Relaxed structures from a DFT study of the etch step SF6(g) → 3 F (each on 1 Si) + SF3 (on 1 Si) (SF6 breaking its S-F bond) on bare Si(100), with buckled dimers (p(2×2))

They can include metastable forms and reference structures, such as a clean host or a free molecule. Learned potentials proposed many of the starting structures, and made any amorphous part.

A slab (F6H16SSi56), relaxed in r2SCAN+rVV10 with the first 32 atoms held:
79
Lattice="10.8715 0 0 0 10.8715 0 0 0 27.5" pbc="T T F"
H 0.814 0.797 6.007
H 6.227 0.815 6
H 1.92 1.904 6.007
H 7.338 1.927 6
H 3.515 3.532 6.007
H 8.969 3.509 6
H 4.622 4.638 6.007
H 10.08 4.62 6
H 6.25 6.233 6.007
H 0.791 6.251 6
H 7.356 7.339 6.007
H 1.903 7.362 6
H 3.533 8.945 6
H 8.951 8.968 6.007
H 4.644 10.056 6
H 10.057 10.074 6.007
Si 0 0 6.928
Si 5.436 0 6.928
Si 2.718 2.718 6.928
Si 8.154 2.718 6.928
Si 0 5.436 6.928
Si 5.436 5.436 6.928
Si 2.718 8.154 6.928
Si 8.154 8.154 6.928
Si 4.077 1.359 8.287
Si 9.513 1.359 8.287
Si 1.359 4.077 8.287
Si 6.795 4.077 8.287
Si 4.077 6.795 8.287
Si 9.513 6.795 8.287
Si 1.359 9.513 8.287
Si 6.795 9.513 8.287
Si 8.143 0.011 9.646
Si 5.483 2.672 9.642
Si 10.822 2.766 9.642
Si 2.708 5.447 9.645
Si 8.162 5.427 9.646
Si 0.048 8.107 9.642
Si 5.387 8.201 9.643
Si 2.726 10.862 9.646
Si 1.335 1.386 10.899
Si 4.102 4.057 10.899
Si 6.769 6.819 10.902
Si 9.538 9.492 10.899
Si 6.816 1.338 11.102
Si 9.489 4.099 11.102
Si 1.382 6.774 11.101
Si 4.055 9.536 11.102
Si 0.001 0.001 12.228
Si 2.716 2.724 12.222
Si 5.434 5.438 12.231
Si 8.155 8.156 12.223
Si 5.431 0.003 12.509
Si 8.15 2.72 12.512
Si 0 5.438 12.505
Si 2.717 8.156 12.512
Si 9.668 1.368 13.76
Si 4.069 1.513 13.755
Si 1.358 3.929 13.758
Si 6.634 4.069 13.767
Si 4.228 6.8 13.768
Si 9.511 6.945 13.755
Si 6.798 9.367 13.754
Si 1.204 9.511 13.766
Si 2.007 0.705 14.491
Si 3.415 4.74 14.5
Si 7.453 6.128 14.487
Si 8.856 10.18 14.489
Si 0.442 2.284 15.225
Si 4.98 3.157 15.224
Si 5.896 7.707 15.208
Si 10.417 8.6 15.216
F 2.829 8.619 16.862
F 3.939 10.54 17.065
F 1.801 10.418 17.675
S 3.11 9.62 18.049
F 4.416 8.828 18.411
F 2.278 8.707 19.02
F 3.388 10.629 19.221

A slab (F6H16SSi56), relaxed in r2SCAN+rVV10 with the first 32 atoms held:
79
Lattice="10.8715 0 0 0 10.8715 0 0 0 27.5" pbc="T T F"
H 0.814 0.797 6.007
H 6.227 0.815 6
H 1.92 1.904 6.007
H 7.338 1.927 6
H 3.515 3.532 6.007
H 8.969 3.509 6
H 4.622 4.638 6.007
H 10.08 4.62 6
H 6.25 6.233 6.007
H 0.791 6.251 6
H 7.356 7.339 6.007
H 1.903 7.362 6
H 3.533 8.945 6
H 8.951 8.968 6.007
H 4.644 10.056 6
H 10.057 10.074 6.007
Si 0 0 6.928
Si 5.436 0 6.928
Si 2.718 2.718 6.928
Si 8.154 2.718 6.928
Si 0 5.436 6.928
Si 5.436 5.436 6.928
Si 2.718 8.154 6.928
Si 8.154 8.154 6.928
Si 4.077 1.359 8.287
Si 9.513 1.359 8.287
Si 1.359 4.077 8.287
Si 6.795 4.077 8.287
Si 4.077 6.795 8.287
Si 9.513 6.795 8.287
Si 1.359 9.513 8.287
Si 6.795 9.513 8.287
Si 8.145 0.009 9.646
Si 5.484 2.669 9.641
Si 10.824 2.766 9.643
Si 2.708 5.445 9.645
Si 8.164 5.427 9.644
Si 0.047 8.107 9.643
Si 5.388 8.202 9.642
Si 2.727 10.863 9.645
Si 1.336 1.383 10.901
Si 4.102 4.052 10.898
Si 6.775 6.821 10.898
Si 9.538 9.489 10.904
Si 6.817 1.336 11.101
Si 9.491 4.101 11.1
Si 1.38 6.773 11.101
Si 4.052 9.535 11.101
Si 0.002 0.001 12.229
Si 2.719 2.717 12.226
Si 5.441 5.435 12.218
Si 8.153 8.155 12.23
Si 5.432 0.001 12.508
Si 8.154 2.72 12.506
Si 0 5.437 12.51
Si 2.716 8.153 12.509
Si 4.23 6.789 13.748
Si 9.663 1.365 13.759
Si 4.079 1.512 13.763
Si 1.359 3.926 13.759
Si 6.643 4.075 13.758
Si 9.512 6.945 13.766
Si 6.784 9.36 13.761
Si 1.21 9.514 13.766
Si 2.02 0.702 14.497
Si 3.426 4.726 14.48
Si 7.45 6.134 14.493
Si 8.84 10.181 14.485
Si 0.446 2.275 15.217
Si 4.998 3.16 15.225
Si 5.873 7.702 15.216
Si 10.41 8.616 15.209
F 2.105 6.658 16.61
F 2.259 4.69 17.643
F 0.393 5.888 17.81
S 1.913 6.16 18.103
F 3.438 6.427 18.379
F 1.571 7.627 18.545
F 1.727 5.659 19.579

A slab (F6H16SSi56), relaxed in r2SCAN+rVV10 with the first 32 atoms held:
79
Lattice="10.8715 0 0 0 10.8715 0 0 0 27.5" pbc="T T F"
H 0.814 0.797 6.007
H 6.227 0.815 6
H 1.92 1.904 6.007
H 7.338 1.927 6
H 3.515 3.532 6.007
H 8.969 3.509 6
H 4.622 4.638 6.007
H 10.08 4.62 6
H 6.25 6.233 6.007
H 0.791 6.251 6
H 7.356 7.339 6.007
H 1.903 7.362 6
H 3.533 8.945 6
H 8.951 8.968 6.007
H 4.644 10.056 6
H 10.057 10.074 6.007
Si 0 0 6.928
Si 5.436 0 6.928
Si 2.718 2.718 6.928
Si 8.154 2.718 6.928
Si 0 5.436 6.928
Si 5.436 5.436 6.928
Si 2.718 8.154 6.928
Si 8.154 8.154 6.928
Si 4.077 1.359 8.287
Si 9.513 1.359 8.287
Si 1.359 4.077 8.287
Si 6.795 4.077 8.287
Si 4.077 6.795 8.287
Si 9.513 6.795 8.287
Si 1.359 9.513 8.287
Si 6.795 9.513 8.287
Si 8.144 0.009 9.646
Si 5.483 2.669 9.642
Si 10.824 2.766 9.642
Si 2.708 5.445 9.645
Si 8.163 5.427 9.646
Si 0.046 8.106 9.642
Si 5.389 8.201 9.642
Si 2.727 10.863 9.645
Si 1.335 1.384 10.899
Si 4.101 4.051 10.899
Si 6.772 6.82 10.901
Si 9.535 9.487 10.901
Si 6.817 1.337 11.102
Si 9.49 4.099 11.102
Si 1.379 6.772 11.099
Si 4.057 9.536 11.1
Si -0.001 0.001 12.222
Si 2.718 2.718 12.228
Si 5.436 5.435 12.222
Si 8.153 8.154 12.232
Si 5.437 0 12.511
Si 8.154 2.718 12.51
Si 10.87 5.435 12.511
Si 2.718 8.154 12.501
Si 9.66 1.353 13.76
Si 4.082 1.513 13.763
Si 1.354 3.922 13.763
Si 6.646 4.082 13.759
Si 4.222 6.791 13.75
Si 9.517 6.948 13.767
Si 6.79 9.36 13.769
Si 1.213 9.516 13.751
Si 2.021 0.703 14.492
Si 3.414 4.733 14.491
Si 7.454 6.143 14.498
Si 8.853 10.165 14.5
Si 0.442 2.267 15.217
Si 4.994 3.169 15.217
Si 5.866 7.705 15.212
Si 10.441 8.602 15.212
F 8.471 7.117 17.865
F 7.835 9.254 17.872
F 6.65 7.734 18.986
S 8.157 8.183 18.985
F 9.664 8.631 18.978
F 8.479 7.113 20.092
F 7.843 9.248 20.099
